Relaxed structures: I4/mcm Cr5B3(112) on Fm-3m TiC(100)

2 cells of Cr5B3(112) on 10 of TiC(100), with [11-1] along [011]; the film is strained by +0.1% and −1.8% in the plane and +0.5% along its normal. The learned potential PET-MAD placed the film on the substrate, for up to three pairs of terminations. DFT then relaxed up to 6 Å on each side of the interface, with the rest of the substrate held and the rest of the film rigid, and the same atoms of each slab alone.

The interface (48 B, 60 C, 80 Cr and 60 Ti atoms), relaxed in r2SCAN+rVV10:
248
Lattice="6.1178 0 0 0 15.2945 0 0 0 38.4" pbc="T T F"
C 3.058 0 7.364
C 6.117 0 7.364
C 3.058 3.059 7.364
C 6.117 3.059 7.364
C 3.058 6.118 7.364
C 6.117 6.118 7.364
C 3.058 9.177 7.364
C 6.117 9.177 7.364
C 3.058 12.236 7.364
C 6.117 12.236 7.364
Ti 1.528 1.53 7.465
Ti 4.587 1.53 7.465
Ti 1.528 4.589 7.465
Ti 4.587 4.589 7.465
Ti 1.528 7.648 7.465
Ti 4.587 7.648 7.465
Ti 1.528 10.707 7.465
Ti 4.587 10.707 7.465
Ti 1.528 13.766 7.465
Ti 4.587 13.766 7.465
C 1.528 1.529 9.537
C 4.587 1.529 9.537
C 1.528 4.588 9.537
C 4.587 4.588 9.537
C 1.528 7.647 9.537
C 4.587 7.647 9.537
C 1.528 10.706 9.537
C 4.587 10.706 9.537
C 1.528 13.764 9.537
C 4.587 13.764 9.537
Ti 3.058 0.002 9.554
Ti 6.117 0.002 9.554
Ti 3.058 3.061 9.554
Ti 6.117 3.061 9.554
Ti 3.058 6.12 9.554
Ti 6.117 6.12 9.554
Ti 3.058 9.178 9.554
Ti 6.117 9.178 9.554
Ti 3.058 12.237 9.554
Ti 6.117 12.237 9.554
C 0 -0.001 11.69
C 3.059 -0.001 11.69
Ti 1.528 1.532 11.698
Ti 4.587 1.532 11.698
C 0 3.058 11.69
C 3.059 3.058 11.69
Ti 1.528 4.591 11.698
Ti 4.587 4.591 11.698
C 0 6.117 11.69
C 3.059 6.117 11.69
Ti 1.528 7.649 11.698
Ti 4.587 7.649 11.698
C 0 9.176 11.69
C 3.059 9.176 11.69
Ti 1.528 10.708 11.698
Ti 4.587 10.708 11.698
C 0 12.235 11.69
C 3.059 12.235 11.69
Ti 1.528 13.767 11.698
Ti 4.587 13.767 11.698
Ti 3.082 0.003 13.835
Ti 6.112 0.002 13.828
Ti 3.082 3.057 13.835
Ti 6.112 3.058 13.828
Ti 3.065 6.128 13.845
Ti 6.106 6.129 13.845
Ti 3.047 9.177 13.844
Ti 3.065 12.226 13.845
Ti 6.106 12.225 13.845
C 1.544 1.53 13.861
C 4.593 1.53 13.863
C 1.537 4.596 13.867
C 4.589 4.589 13.868
C 1.524 7.647 13.855
C 4.582 7.641 13.876
Ti 6.115 9.177 13.856
C 1.524 10.709 13.855
C 4.582 10.714 13.876
C 1.537 13.759 13.867
C 4.589 13.766 13.868
Ti 1.575 1.53 15.932
Ti 1.547 4.59 15.887
Ti 1.547 13.765 15.886
C 0.033 -0.001 15.97
Ti 4.603 1.53 15.993
C 0.033 3.061 15.97
C 3.051 3.071 16.045
Ti 4.586 4.618 16.008
Ti 1.51 7.596 15.997
Ti 4.572 7.628 16.007
C 3.043 9.177 15.969
C 6.083 9.177 15.994
Ti 4.572 10.727 16.007
Ti 1.511 10.758 15.997
Ti 4.586 13.736 16.008
C 3.051 15.283 16.045
C 0.004 6.1 16.061
C 3.053 6.094 16.106
C 0.004 12.254 16.061
C 3.053 12.26 16.106
Ti 2.955 9.177 17.944
Ti 0.015 3.099 17.974
Ti 6.022 9.177 18.03
Ti 0.015 15.255 17.974
Ti 3.14 3.142 18.145
Ti 3.14 15.212 18.144
Ti 6.103 6.088 18.202
C 1.523 7.621 18.152
C 1.523 10.734 18.151
Ti 6.103 12.267 18.202
C 4.684 1.53 18.272
C 4.667 4.522 18.277
C 4.667 13.833 18.276
Ti 3.101 6.117 18.389
C 4.544 7.639 18.385
C 4.544 10.716 18.385
Ti 3.102 12.238 18.389
C 1.735 1.53 18.584
C 1.604 4.502 19.096
C 1.605 13.852 19.096
B 5.588 1.53 19.631
Cr 1.411 7.904 19.988
Cr 1.411 10.45 19.988
Cr 1.231 0.297 20.082
Cr 3.463 1.53 20.09
Cr 1.231 2.762 20.082
Cr 3.814 9.176 20.127
B 5.962 9.177 20.134
Cr 5.066 3.567 20.341
Cr 5.065 14.787 20.341
Cr 5.226 7.297 20.388
Cr 5.225 11.057 20.387
Cr 0.609 5.328 20.809
Cr 0.608 13.027 20.809
Cr 2.854 4.12 21.036
Cr 2.854 14.235 21.036
B 4.561 5.426 21.163
Cr 2.902 6.738 21.246
Cr 2.901 11.617 21.245
B 4.561 12.928 21.163
Cr 5.844 1.53 21.808
B 3.972 0.602 21.918
B 3.972 2.458 21.918
B 0.966 7.243 22.046
B 4.092 8.269 22.017
B 4.092 10.086 22.017
B 0.966 11.112 22.046
B 0.944 3.449 22.07
Cr 5.99 9.177 22.051
B 0.944 14.905 22.071
Cr 2.073 1.53 22.221
Cr 2.183 9.177 22.235
B 3.485 5.35 22.691
B 3.485 13.004 22.691
Cr 5.115 4.049 22.82
Cr 5.115 14.306 22.82
Cr 5.168 6.646 22.888
Cr 5.168 11.708 22.888
Cr 1.385 5.348 23.111
Cr 1.385 13.007 23.111
Cr 2.867 3.44 23.494
Cr 2.906 7.265 23.548
Cr 2.906 11.09 23.548
Cr 2.867 14.914 23.494
Cr 4.36 1.53 23.889
Cr 4.373 9.177 23.951
Cr 0.593 0.223 24.152
Cr 0.594 2.836 24.152
Cr 0.633 7.857 24.177
Cr 0.633 10.498 24.177
B 2.269 1.53 24.335
B 2.288 9.177 24.351
Cr 3.638 5.351 24.861
Cr 3.638 13.004 24.861
B 4.786 3.441 25.039
B 1.728 4.453 25.039
B 1.728 6.255 25.039
B 4.786 7.266 25.04
B 4.786 11.088 25.039
B 1.728 12.1 25.039
B 1.728 13.902 25.039
B 4.786 14.913 25.04
Cr 5.933 5.353 25.198
Cr 5.933 13.001 25.198
B 1.18 1.53 25.753
B 1.18 9.177 25.753
Cr 2.843 0.22 25.927
Cr 2.843 2.84 25.927
Cr 2.843 7.867 25.927
Cr 2.843 10.487 25.927
Cr 5.207 1.53 26.15
Cr 5.207 9.177 26.15
Cr 0.578 3.435 26.536
Cr 0.578 7.274 26.536
Cr 0.578 11.082 26.536
Cr 0.578 14.922 26.536
Cr 2.089 5.355 26.939
Cr 2.089 13.002 26.939
Cr 4.428 4.019 27.198
Cr 4.426 6.688 27.197
Cr 4.428 11.666 27.198
Cr 4.426 14.335 27.197
B 6.083 5.354 27.31
B 6.083 13.001 27.31
Cr 1.367 1.531 27.919
Cr 1.367 9.178 27.919
B 5.551 0.626 28.088
B 5.551 2.433 28.088
B 2.522 3.433 28.08
B 2.521 7.275 28.08
B 5.551 8.273 28.088
B 5.551 10.08 28.088
B 2.522 11.08 28.08
B 2.521 14.922 28.08
Cr 3.641 1.53 28.212
Cr 3.641 9.177 28.212
B 5.002 5.354 28.736
B 5.002 13.001 28.736
Cr 0.6 4.064 28.841
Cr 0.6 6.641 28.842
Cr 0.6 11.712 28.841
Cr 0.6 14.289 28.842
Cr 2.917 5.354 29.108
Cr 2.917 13.002 29.108
Cr 4.443 3.409 29.737
Cr 4.443 7.301 29.735
Cr 4.443 11.056 29.737
Cr 4.443 14.948 29.735
Cr 6.005 1.532 29.992
Cr 6.005 9.18 29.992
Cr 2.173 0.189 30.239
Cr 2.173 2.873 30.237
Cr 2.173 7.836 30.239
Cr 2.173 10.52 30.237
B 3.787 1.531 30.368
B 3.787 9.178 30.368
B 0.217 3.532 30.842
Cr 5.187 5.355 30.785
B 0.217 7.182 30.837
B 0.217 11.179 30.842
Cr 5.187 13.002 30.785
B 0.217 14.829 30.837
Cr 1.363 5.356 31.004
Cr 1.363 13.003 31.004
B 3.252 4.518 31.092
B 3.252 6.196 31.093
B 3.252 12.165 31.092
B 3.252 13.843 31.093

The strained slab of I4/mcm Cr5B3(112) alone (48 B and 80 Cr atoms), relaxed in r2SCAN+rVV10:
128
Lattice="6.1178 0 0 0 15.2945 0 0 0 25.6" pbc="T T F"
B 5.76 1.529 7.05
B 5.76 9.176 7.05
Cr 1.412 0.367 7.446
Cr 1.412 2.691 7.447
Cr 1.412 8.014 7.446
Cr 1.412 10.338 7.447
Cr 3.631 1.53 7.561
Cr 3.631 9.177 7.561
Cr 5.298 3.418 7.919
Cr 5.298 7.288 7.919
Cr 5.298 11.065 7.919
Cr 5.298 14.935 7.919
Cr 0.617 5.352 8.353
Cr 0.617 13 8.353
B 4.581 5.353 8.457
B 4.581 13 8.457
Cr 2.931 4.029 8.584
Cr 2.93 6.676 8.584
Cr 2.931 11.677 8.584
Cr 2.93 14.323 8.584
Cr 5.968 1.529 9.274
Cr 5.968 9.176 9.274
B 4.077 0.619 9.396
B 4.077 2.439 9.396
B 1.01 3.436 9.433
B 1.01 7.269 9.433
B 4.077 8.266 9.396
B 4.077 10.086 9.396
B 1.01 11.083 9.433
B 1.01 14.916 9.433
Cr 2.165 1.529 9.61
Cr 2.165 9.176 9.61
B 3.533 5.353 10.1
B 3.533 13 10.1
Cr 5.194 4.058 10.268
Cr 5.194 6.648 10.268
Cr 5.194 11.705 10.268
Cr 5.194 14.295 10.268
Cr 1.424 5.353 10.53
Cr 1.424 13 10.53
Cr 2.939 3.441 10.937
Cr 2.939 7.265 10.937
Cr 2.939 11.088 10.937
Cr 2.939 14.912 10.937
Cr 4.413 1.529 11.334
Cr 4.413 9.176 11.334
Cr 0.652 0.22 11.562
Cr 0.652 2.838 11.562
Cr 0.652 7.867 11.562
Cr 0.652 10.485 11.562
B 2.319 1.529 11.743
B 2.319 9.176 11.743
Cr 3.678 5.353 12.279
Cr 3.678 13 12.279
B 4.83 3.44 12.448
B 1.772 4.452 12.448
B 1.771 6.254 12.448
B 4.83 7.265 12.449
B 4.83 11.087 12.448
B 1.772 12.099 12.448
B 1.771 13.901 12.448
B 4.83 14.912 12.449
Cr 5.977 5.352 12.607
Cr 5.977 13 12.607
B 1.223 1.529 13.162
B 1.223 9.176 13.162
Cr 2.887 0.219 13.336
Cr 2.887 2.839 13.336
Cr 2.887 7.866 13.336
Cr 2.887 10.486 13.336
Cr 5.251 1.529 13.559
Cr 5.251 9.176 13.559
Cr 0.622 3.434 13.944
Cr 0.621 7.273 13.945
Cr 0.622 11.081 13.944
Cr 0.621 14.921 13.945
Cr 2.133 5.354 14.348
Cr 2.133 13.001 14.348
Cr 4.471 4.018 14.607
Cr 4.47 6.687 14.606
Cr 4.471 11.665 14.607
Cr 4.47 14.334 14.606
B 0.009 5.353 14.719
B 0.009 13 14.719
Cr 1.411 1.53 15.328
Cr 1.411 9.177 15.328
B 5.595 0.625 15.497
B 5.595 2.432 15.497
B 2.566 3.432 15.489
B 2.565 7.274 15.489
B 5.595 8.272 15.497
B 5.595 10.079 15.497
B 2.566 11.079 15.489
B 2.565 14.921 15.489
Cr 3.685 1.529 15.621
Cr 3.685 9.176 15.621
B 5.046 5.353 16.145
B 5.046 13 16.145
Cr 0.644 4.064 16.25
Cr 0.644 6.64 16.251
Cr 0.644 11.711 16.25
Cr 0.644 14.288 16.251
Cr 2.96 5.353 16.517
Cr 2.96 13.001 16.517
Cr 4.486 3.408 17.146
Cr 4.487 7.3 17.144
Cr 4.486 11.056 17.146
Cr 4.487 14.947 17.144
Cr 6.049 1.531 17.401
Cr 6.049 9.179 17.401
Cr 2.217 0.188 17.648
Cr 2.217 2.872 17.646
Cr 2.217 7.835 17.648
Cr 2.217 10.519 17.646
B 3.831 1.53 17.777
B 3.831 9.177 17.777
Cr 5.231 5.354 18.193
B 0.261 7.181 18.246
Cr 5.231 13.001 18.193
B 0.261 14.828 18.246
B 0.261 3.531 18.251
B 0.261 11.178 18.251
Cr 1.406 5.355 18.413
Cr 1.406 13.002 18.413
B 3.296 4.517 18.501
B 3.296 6.194 18.502
B 3.296 12.164 18.501
B 3.296 13.842 18.502

The interface (48 B, 60 C, 80 Cr and 60 Ti atoms), relaxed in r2SCAN+rVV10:
248
Lattice="6.1178 0 0 0 15.2945 0 0 0 38.4" pbc="T T F"
C 3.058 0 7.295
C 6.117 0 7.295
C 3.058 3.059 7.295
C 6.117 3.059 7.295
C 3.058 6.118 7.295
C 6.117 6.118 7.295
C 3.058 9.177 7.295
C 6.117 9.177 7.295
C 3.058 12.236 7.295
C 6.117 12.236 7.295
Ti 1.528 1.53 7.395
Ti 4.587 1.53 7.395
Ti 1.528 4.589 7.395
Ti 4.587 4.589 7.395
Ti 1.528 7.648 7.395
Ti 4.587 7.648 7.395
Ti 1.528 10.707 7.395
Ti 4.587 10.707 7.395
Ti 1.528 13.766 7.395
Ti 4.587 13.766 7.395
Ti 3.058 0.002 9.484
Ti 6.117 0.002 9.484
C 1.528 1.529 9.468
C 4.587 1.529 9.468
Ti 3.058 3.061 9.484
Ti 6.117 3.061 9.484
C 1.528 4.588 9.468
C 4.587 4.588 9.468
Ti 3.058 6.12 9.484
Ti 6.117 6.12 9.484
C 1.528 7.647 9.468
C 4.587 7.647 9.468
Ti 3.058 9.178 9.484
Ti 6.117 9.178 9.484
C 1.528 10.706 9.468
C 4.587 10.706 9.468
Ti 3.058 12.237 9.484
Ti 6.117 12.237 9.484
C 1.528 13.764 9.468
C 4.587 13.764 9.468
C 0 -0.001 11.621
C 3.059 -0.001 11.621
Ti 1.528 1.532 11.629
Ti 4.587 1.532 11.629
C 0 3.058 11.621
C 3.059 3.058 11.621
Ti 1.528 4.591 11.629
Ti 4.587 4.591 11.629
C 0 6.117 11.621
C 3.059 6.117 11.621
Ti 1.528 7.649 11.629
Ti 4.587 7.649 11.629
C 0 9.176 11.621
C 3.059 9.176 11.621
Ti 1.528 10.708 11.629
Ti 4.587 10.708 11.629
C 0 12.235 11.621
C 3.059 12.235 11.621
Ti 1.528 13.767 11.629
Ti 4.587 13.767 11.629
Ti 3.062 3.082 13.741
Ti 6.108 3.08 13.743
Ti 3.062 15.273 13.741
Ti 6.108 15.274 13.743
C 1.523 1.53 13.758
C 4.586 1.53 13.771
C 1.528 4.595 13.793
C 4.588 4.593 13.784
Ti 0 6.128 13.8
Ti 3.062 6.13 13.8
C 4.592 7.65 13.808
C 1.533 7.651 13.82
Ti 0.008 9.177 13.812
Ti 3.062 9.177 13.817
C 1.533 10.704 13.82
C 4.592 10.705 13.808
Ti 0 12.226 13.8
Ti 3.062 12.224 13.8
C 1.528 13.761 13.793
C 4.588 13.763 13.784
Ti 1.521 1.53 15.754
Ti 4.578 1.53 15.798
C 0.001 0.034 15.923
C 3.047 0.033 15.902
C 0.001 3.026 15.923
C 3.047 3.027 15.903
Ti 1.526 4.578 15.893
Ti 4.585 4.573 15.924
Ti 1.526 13.777 15.892
Ti 4.585 13.782 15.924
C 0.008 6.093 16.008
C 3.052 6.091 16
Ti 1.546 7.633 15.988
Ti 4.6 7.63 15.961
C 0.02 9.177 16.006
C 3.069 9.177 16
Ti 1.546 10.722 15.988
Ti 4.6 10.725 15.961
C 0.008 12.262 16.008
C 3.052 12.264 16
Ti 2.992 0.033 17.948
Ti 2.992 3.027 17.949
Ti 0.039 0.016 17.971
Ti 0.039 3.044 17.971
C 4.577 4.449 18.093
Ti 0.027 6.005 18.11
Ti 3.028 6.001 18.109
C 4.602 7.565 18.093
Ti 0.045 9.178 18.08
Ti 3.097 9.178 18.093
C 4.603 10.79 18.093
Ti 0.027 12.35 18.109
Ti 3.028 12.354 18.108
C 4.577 13.905 18.093
C 1.519 4.471 18.185
C 1.519 13.884 18.185
C 1.556 7.6 18.259
C 1.556 10.755 18.259
C 4.517 1.529 18.667
C 1.355 1.53 18.843
Cr 4.466 3.618 19.863
Cr 4.469 7.394 19.911
Cr 4.468 10.962 19.911
Cr 4.465 14.742 19.862
B 3.632 1.532 20.095
Cr 5.823 1.531 20.218
Cr 1.766 7.81 20.224
Cr 1.766 10.547 20.224
Cr 1.887 0.176 20.348
Cr 1.888 2.888 20.347
B 3.403 9.178 20.474
Cr 5.547 9.178 20.576
B 2.974 6.251 21.019
B 2.974 12.106 21.018
B 3.005 4.482 21.133
B 3.005 13.875 21.132
B 0.004 3.459 21.324
Cr 4.902 5.386 21.281
Cr 4.902 12.971 21.281
B 0.003 14.898 21.324
B 6.097 7.21 21.381
B 6.097 11.146 21.381
Cr 1.115 5.36 21.509
Cr 1.115 12.997 21.509
B 2.471 1.532 21.893
B 2.388 9.178 21.915
Cr 4.136 0.261 22.115
Cr 4.136 2.802 22.115
Cr 4.046 7.869 22.213
Cr 4.046 10.488 22.213
Cr 0.396 1.531 22.408
Cr 0.371 9.179 22.475
Cr 1.893 3.446 22.768
Cr 1.854 7.251 22.759
Cr 1.854 11.106 22.759
Cr 1.893 14.912 22.768
Cr 3.358 13.005 23.149
Cr 3.358 5.353 23.15
Cr 5.712 4.029 23.433
Cr 5.711 14.328 23.432
Cr 5.681 6.667 23.477
Cr 5.681 11.691 23.476
B 1.26 5.352 23.607
B 1.26 13.006 23.607
Cr 2.635 1.531 24.12
Cr 2.62 9.179 24.163
B 0.733 0.626 24.314
B 0.733 2.437 24.314
B 3.774 3.451 24.286
B 3.76 7.253 24.323
B 0.727 8.262 24.333
B 0.726 10.095 24.334
B 3.76 11.104 24.322
B 3.774 14.906 24.286
Cr 4.928 1.531 24.455
Cr 4.917 9.179 24.466
B 0.165 5.355 25.025
B 0.165 13.002 25.025
Cr 1.828 4.045 25.198
Cr 1.829 6.665 25.198
Cr 1.828 11.692 25.198
Cr 1.829 14.312 25.198
Cr 4.192 5.355 25.422
Cr 4.192 13.002 25.422
Cr 5.678 3.442 25.827
Cr 5.679 7.268 25.826
Cr 5.678 11.089 25.827
Cr 5.679 14.915 25.826
Cr 1.048 1.531 26.232
Cr 1.048 9.178 26.232
Cr 3.412 0.22 26.456
Cr 3.41 2.842 26.455
Cr 3.412 7.867 26.456
Cr 3.41 10.49 26.455
B 5.076 1.531 26.614
B 5.076 9.179 26.614
Cr 0.334 5.356 27.19
Cr 0.334 13.003 27.19
B 4.528 4.448 27.332
B 4.527 6.261 27.332
B 4.528 12.096 27.332
B 4.527 13.908 27.332
B 1.484 3.445 27.375
B 1.486 7.265 27.376
B 1.484 11.092 27.375
B 1.486 14.912 27.376
Cr 2.615 5.355 27.498
Cr 2.615 13.002 27.498
B 3.994 1.532 28.033
B 3.994 9.179 28.033
Cr 5.66 0.222 28.187
Cr 5.661 2.84 28.187
Cr 5.66 7.869 28.187
Cr 5.661 10.488 28.187
Cr 1.917 1.532 28.443
Cr 1.917 9.179 28.443
Cr 3.395 3.435 28.877
Cr 3.395 7.276 28.88
Cr 3.395 11.082 28.877
Cr 3.395 14.923 28.88
Cr 4.939 5.355 29.244
Cr 4.939 13.002 29.244
Cr 1.129 3.985 29.621
B 2.776 5.354 29.622
Cr 1.129 6.726 29.619
Cr 1.129 11.632 29.621
B 2.776 13.001 29.622
Cr 1.129 14.373 29.619
Cr 4.17 1.532 30.136
Cr 4.17 9.179 30.136
Cr 0.342 1.532 30.235
Cr 0.342 9.179 30.235
B 5.259 3.402 30.285
B 5.26 7.307 30.286
B 5.259 11.05 30.285
B 5.26 14.954 30.286
B 2.273 0.67 30.453
B 2.275 2.393 30.454
B 2.273 8.318 30.453
B 2.275 10.04 30.454
Cr 3.457 4.066 31.095
B 1.816 5.356 31.074
Cr 3.457 6.644 31.092
Cr 3.457 11.713 31.095
B 1.816 13.004 31.074
Cr 3.457 14.291 31.092
Cr 5.75 5.354 31.172
Cr 5.75 13.002 31.172

The strained slab of I4/mcm Cr5B3(112) alone (48 B and 80 Cr atoms), relaxed in r2SCAN+rVV10:
128
Lattice="6.1178 0 0 0 15.2945 0 0 0 25.6" pbc="T T F"
Cr 4.426 3.476 7.138
Cr 4.426 7.234 7.138
Cr 4.426 11.123 7.138
Cr 4.426 14.882 7.138
B 3.503 1.532 7.559
Cr 5.652 1.532 7.65
B 3.503 9.179 7.558
Cr 5.652 9.179 7.65
Cr 1.868 0.198 7.772
Cr 1.868 2.865 7.772
Cr 1.868 7.845 7.772
Cr 1.868 10.512 7.772
B 2.992 4.493 8.288
B 2.992 6.217 8.288
B 2.992 12.14 8.288
B 2.992 13.865 8.288
B 6.102 3.512 8.516
Cr 4.913 5.355 8.492
B 6.102 7.198 8.516
B 6.102 11.16 8.516
Cr 4.913 13.002 8.492
B 6.102 14.845 8.516
Cr 1.127 5.355 8.711
Cr 1.127 13.002 8.711
B 2.507 1.532 9.196
B 2.507 9.179 9.196
Cr 4.158 0.207 9.343
Cr 4.158 2.856 9.343
Cr 4.158 7.854 9.343
Cr 4.158 10.503 9.343
Cr 0.354 1.531 9.653
Cr 0.354 9.179 9.653
Cr 1.898 3.441 9.984
Cr 1.898 7.269 9.984
Cr 1.897 11.088 9.984
Cr 1.898 14.916 9.984
Cr 3.369 5.355 10.371
Cr 3.369 13.002 10.371
Cr 5.73 4.038 10.681
Cr 5.73 6.672 10.681
Cr 5.73 11.685 10.681
Cr 5.73 14.319 10.681
B 1.286 5.355 10.822
B 1.286 13.002 10.822
Cr 2.654 1.531 11.37
Cr 2.654 9.179 11.37
B 0.749 0.623 11.543
B 0.748 2.44 11.544
B 3.793 3.457 11.518
B 3.793 7.253 11.518
B 0.749 8.27 11.543
B 0.748 10.087 11.544
B 3.793 11.105 11.518
B 3.793 14.9 11.518
Cr 4.945 1.532 11.695
Cr 4.945 9.179 11.695
B 0.191 5.355 12.251
B 0.191 13.002 12.251
Cr 1.854 4.045 12.425
Cr 1.855 6.665 12.425
Cr 1.854 11.692 12.425
Cr 1.855 14.312 12.425
Cr 4.218 5.355 12.648
Cr 4.218 13.002 12.648
Cr 5.704 3.442 13.054
Cr 5.705 7.268 13.053
Cr 5.704 11.089 13.054
Cr 5.705 14.915 13.053
Cr 1.073 1.531 13.459
Cr 1.073 9.178 13.459
Cr 3.438 0.22 13.683
Cr 3.436 2.842 13.681
Cr 3.438 7.867 13.683
Cr 3.436 10.49 13.681
B 5.102 1.531 13.841
B 5.102 9.179 13.841
Cr 0.36 5.356 14.416
Cr 0.36 13.003 14.416
B 1.51 3.445 14.601
B 4.554 4.448 14.559
B 4.553 6.261 14.559
B 1.512 7.265 14.602
B 1.51 11.092 14.601
B 4.554 12.096 14.559
B 4.553 13.908 14.559
B 1.512 14.912 14.602
Cr 2.641 5.355 14.724
Cr 2.641 13.002 14.724
B 4.02 1.532 15.26
B 4.02 9.179 15.26
Cr 5.686 0.222 15.414
Cr 5.687 2.84 15.414
Cr 5.686 7.869 15.414
Cr 5.687 10.488 15.414
Cr 1.943 1.532 15.669
Cr 1.943 9.179 15.669
Cr 3.42 3.435 16.103
Cr 3.421 7.276 16.107
Cr 3.42 11.082 16.103
Cr 3.421 14.923 16.107
Cr 4.964 5.355 16.47
Cr 4.964 13.002 16.47
Cr 1.155 3.985 16.847
B 2.801 5.354 16.848
Cr 1.155 6.726 16.846
Cr 1.155 11.632 16.847
B 2.801 13.001 16.848
Cr 1.155 14.373 16.846
Cr 4.196 1.532 17.362
Cr 4.196 9.179 17.362
Cr 0.367 1.532 17.461
B 5.285 3.402 17.512
B 5.286 7.307 17.513
Cr 0.367 9.179 17.461
B 5.285 11.05 17.512
B 5.286 14.954 17.513
B 2.299 0.67 17.679
B 2.301 2.393 17.68
B 2.299 8.318 17.679
B 2.301 10.04 17.68
Cr 3.483 4.066 18.321
B 1.842 5.356 18.301
Cr 3.483 6.644 18.318
Cr 3.483 11.713 18.321
B 1.842 13.004 18.301
Cr 3.483 14.291 18.318
Cr 5.776 5.354 18.399
Cr 5.776 13.002 18.399
